Relaxed surfaces of Ag2P3 (C2/m)

Miller indices refer to the conventional cell with roughly a = 6.1 Å, b = 14.9 Å, c = 4.7 Å, beta = 109.5°. A slab's termination, or an adsorbate's site, needn't be the most stable one. Unless it was free, the lattice is the bulk crystal's, which may come from another functional.

A (010) slab (16 Ag and 24 P atoms), relaxed in r2SCAN:
40
Lattice="5.9836 0 0 -2.8365 8.817 0 0 0 29.239" pbc="T T F"
Ag 5.824 0.008 7.848
Ag 1.414 4.417 7.848
P 1.351 1.386 9.109
P -0.099 3.04 9.107
P 2.924 5.794 9.109
P 1.475 7.449 9.107
Ag 3.619 2.21 9.445
Ag -0.791 6.619 9.445
P 0.957 0.123 10.914
P 0.292 4.305 10.912
P 2.531 4.531 10.914
P 1.865 8.714 10.912
Ag 3.614 2.218 12.404
Ag -0.796 6.626 12.404
P 1.349 1.401 12.671
P -0.104 3.03 12.669
P 2.923 5.809 12.671
P 1.47 7.438 12.669
Ag 1.331 0.011 14.62
Ag 4.323 0.011 14.619
Ag -0.088 4.42 14.619
Ag 2.904 4.42 14.62
P 4.341 1.401 16.568
P 2.888 3.03 16.57
P -0.069 5.809 16.568
P -1.522 7.438 16.57
Ag 0.622 2.218 16.835
Ag 2.195 6.626 16.835
P 3.949 0.123 18.325
P 3.283 4.305 18.327
P -0.461 4.531 18.325
P -1.127 8.714 18.327
Ag 0.627 2.21 19.794
Ag 2.2 6.619 19.794
P 4.343 1.386 20.13
P 2.893 3.04 20.132
P -0.067 5.794 20.13
P -1.517 7.449 20.132
Ag 2.832 0.008 21.392
Ag 4.406 4.417 21.392

A (010) slab (16 Ag and 24 P atoms), relaxed in r2SCAN with the first 18 atoms held:
40
Lattice="4.6809 0 0 0.6579 11.2708 0 0 0 27.2894" pbc="T T F"
P 2.863 0.957 10.72
P 4.487 4.679 10.72
P 0.852 6.592 10.72
P 2.476 10.314 10.72
Ag 4.178 1.409 12.67
Ag 3.172 4.227 12.67
Ag 2.167 7.044 12.67
Ag 1.161 9.862 12.67
P 0.812 1.861 14.62
P 1.857 3.774 14.62
P 3.481 7.496 14.62
P 4.527 9.41 14.62
Ag 2.34 0 14.885
Ag 0.329 5.635 14.885
P 4.157 1.804 16.38
P 3.193 3.832 16.38
P 2.146 7.439 16.38
P 1.182 9.467 16.38
P 3.001 1.078 7.137
P 4.514 4.865 7.123
P 0.988 6.715 7.137
P 2.498 10.501 7.122
Ag 1.471 3.014 7.554
Ag 4.136 8.648 7.553
P 3.216 4.705 8.891
P 1.204 10.34 8.892
P 4.213 1.085 8.962
P 2.202 6.721 8.962
Ag 1.274 2.772 10.416
Ag 3.944 8.407 10.415
Ag 2.346 0.001 17.741
Ag 5.007 5.631 17.863
P 0.81 1.915 18.14
P 4.532 9.35 18.14
P 1.973 3.776 18.261
P 3.365 7.49 18.26
Ag 3.512 2.144 19.649
Ag 1.841 9.139 19.642
Ag 1.187 0.686 20.476
Ag 4.167 10.592 20.472

A (010) slab (16 Ag and 24 P atoms), relaxed in r2SCAN with the first 18 atoms held:
40
Lattice="4.6809 0 0 0.6579 11.2708 0 0 0 27.2894" pbc="T T F"
P 2.863 0.957 10.72
P 4.487 4.679 10.72
P 0.852 6.592 10.72
P 2.476 10.314 10.72
Ag 4.178 1.409 12.67
Ag 3.172 4.227 12.67
Ag 2.167 7.044 12.67
Ag 1.161 9.862 12.67
P 0.812 1.861 14.62
P 1.857 3.774 14.62
P 3.481 7.496 14.62
P 4.527 9.41 14.62
Ag 2.34 0 14.885
Ag 0.329 5.635 14.885
P 4.157 1.804 16.38
P 3.193 3.832 16.38
P 2.146 7.439 16.38
P 1.182 9.467 16.38
P 2.966 1 7.13
P 4.475 4.793 7.121
P 0.954 6.636 7.13
P 2.461 10.428 7.121
Ag 1.417 2.926 7.539
Ag 4.084 8.562 7.538
P 4.201 1.054 8.949
P 3.192 4.665 8.91
P 2.189 6.69 8.949
P 1.18 10.3 8.911
Ag 1.3 2.791 10.42
Ag 3.97 8.427 10.419
Ag 2.997 11.269 17.739
Ag 5.009 5.635 17.86
P 0.809 1.919 18.139
P 4.528 9.349 18.139
P 1.973 3.779 18.26
P 3.363 7.489 18.261
Ag 3.505 2.144 19.641
Ag 1.831 9.125 19.643
Ag 1.177 0.682 20.46
Ag 4.158 10.589 20.458

A (001) slab (12 Ag and 18 P atoms), relaxed in r2SCAN:
30
Lattice="5.9836 0 0 2.9918 7.4195 0 0 0 27.6254" pbc="T T F"
P 0.832 0.058 7.673
Ag 3.044 3.772 8.352
P 4.657 5.598 8.396
P 1.441 1.9 8.698
Ag 5.151 1.749 9.513
Ag 8.313 6.265 9.487
P 6.005 5.634 10.124
P 2.881 1.632 10.304
Ag 6.014 3.658 11.538
P 5.545 7.263 11.54
Ag 3.005 3.621 11.62
P 3.326 7.31 11.748
P 5.898 1.702 12.983
P 2.897 5.557 13.003
Ag 3.623 1.444 13.813
Ag 6.615 5.855 13.813
P 1.349 1.702 14.643
P 4.349 5.557 14.622
P 3.92 7.31 15.878
Ag 4.242 3.621 16.006
Ag 7.216 3.658 16.088
P 7.685 7.263 16.086
P 4.366 1.632 17.322
P 7.225 5.634 17.502
Ag 2.096 1.749 18.113
Ag 4.917 6.265 18.138
P 5.805 1.9 18.928
P 2.589 5.598 19.229
Ag 4.202 3.772 19.273
P 0.431 0.058 19.952

A (111) slab (16 Ag and 24 P atoms), relaxed in r2SCAN with the first 18 atoms held:
40
Lattice="8 0 0 2.8262 8.28 0 0 0 25.522" pbc="T T F"
P 5.86 3.446 10.851
P 8.476 5.754 11.176
Ag 5.259 1.149 11.334
P 1.125 2.332 11.552
Ag 4.058 4.816 11.632
P 6.991 7.301 11.712
Ag 8.031 0.203 11.93
P 7.64 3.879 12.088
P 2.256 6.187 12.413
Ag 2.939 2.468 13.109
P 6.449 7.029 13.806
P 6.238 1.056 14.131
Ag 5.847 4.732 14.289
P 9.713 5.914 14.507
Ag 1.82 0.119 14.587
P 4.753 2.603 14.666
Ag 8.62 3.786 14.884
P 8.229 7.462 15.043
P 8.022 8.154 7.714
P 7.849 2.305 8.091
Ag 3.956 3.495 8.304
Ag 7.298 5.993 8.5
P 7.054 0.248 8.575
P 3.322 7.017 8.565
P 6.319 3.783 8.731
Ag 3.352 0.915 8.873
Ag 1.954 5.093 9.187
P 1.617 2.608 9.396
Ag 5.014 7.127 10.299
P 8.002 1.497 15.38
Ag 3.564 5.927 16.053
P 4.205 2.292 16.768
Ag 6.493 8.215 17.045
Ag 2.206 3.491 17.365
P 7.634 1.283 17.53
P 6.702 4.728 17.615
Ag 9.311 7.391 17.628
P 5.275 6.241 17.694
P 5.977 2.638 18.036
P 8.649 5.113 18.184

A (110) slab (24 Ag and 36 P atoms), relaxed in r2SCAN:
60
Lattice="8 0 0 1.177 9.2875 0 0 0 30.2048" pbc="T T F"
Ag 3.123 4.169 7.648
Ag 3.112 8.807 7.805
P 4.551 0.402 8.313
P 5.159 5.526 8.269
Ag 7.006 0.789 8.509
P 3.232 2.101 8.88
P 3.523 6.762 9.013
P 1.293 1.239 9.484
P 1.742 5.55 9.452
Ag 7.811 6.941 9.913
Ag 7.697 3.046 9.976
P 5.639 4.301 10.03
P 6.116 8.655 10.215
P 3.968 3.053 10.784
P 4.226 7.709 10.915
P 1.637 0.06 11.321
P 2.33 4.488 11.298
Ag 5.527 1.04 11.896
Ag 6.195 5.555 12.03
Ag 8.918 8.314 12.362
Ag 0.639 3.402 12.64
Ag 3.363 6.036 12.886
Ag 2.798 1.325 13.045
P 6.709 2.327 13.594
P 7.229 7.11 13.579
P 5.277 3.919 14.127
P 5.668 8.571 14.183
P 3.434 2.883 14.801
P 3.941 7.36 14.847
Ag 1.736 4.558 15.105
Ag 2.041 8.806 15.1
P 7.167 1.193 15.403
P 7.836 6.003 15.358
P 6.11 4.793 16.022
P 5.323 0.157 16.077
P 3.891 1.75 16.611
P 4.548 6.254 16.626
Ag 7.802 2.751 17.16
Ag 8.414 7.328 17.319
Ag 1.961 0.674 17.564
Ag 2.859 5.05 17.843
Ag 5.582 7.808 18.175
Ag 5.073 3.036 18.308
P 0.963 4.017 18.884
P 1.447 8.876 18.907
P 7.551 5.655 19.29
P 6.632 1.024 19.421
P 5.661 4.709 19.989
Ag 2.903 1.03 20.229
P 6.138 9.063 20.174
Ag 3.966 6.423 20.292
P 1.307 2.837 20.721
P 2.035 7.814 20.753
P 8.254 6.602 21.192
P 7.368 1.975 21.325
Ag 3.594 3.288 21.696
P 6.05 3.675 21.891
P 6.618 7.838 21.935
Ag 0.665 4.556 22.399
Ag 8.654 9.195 22.556
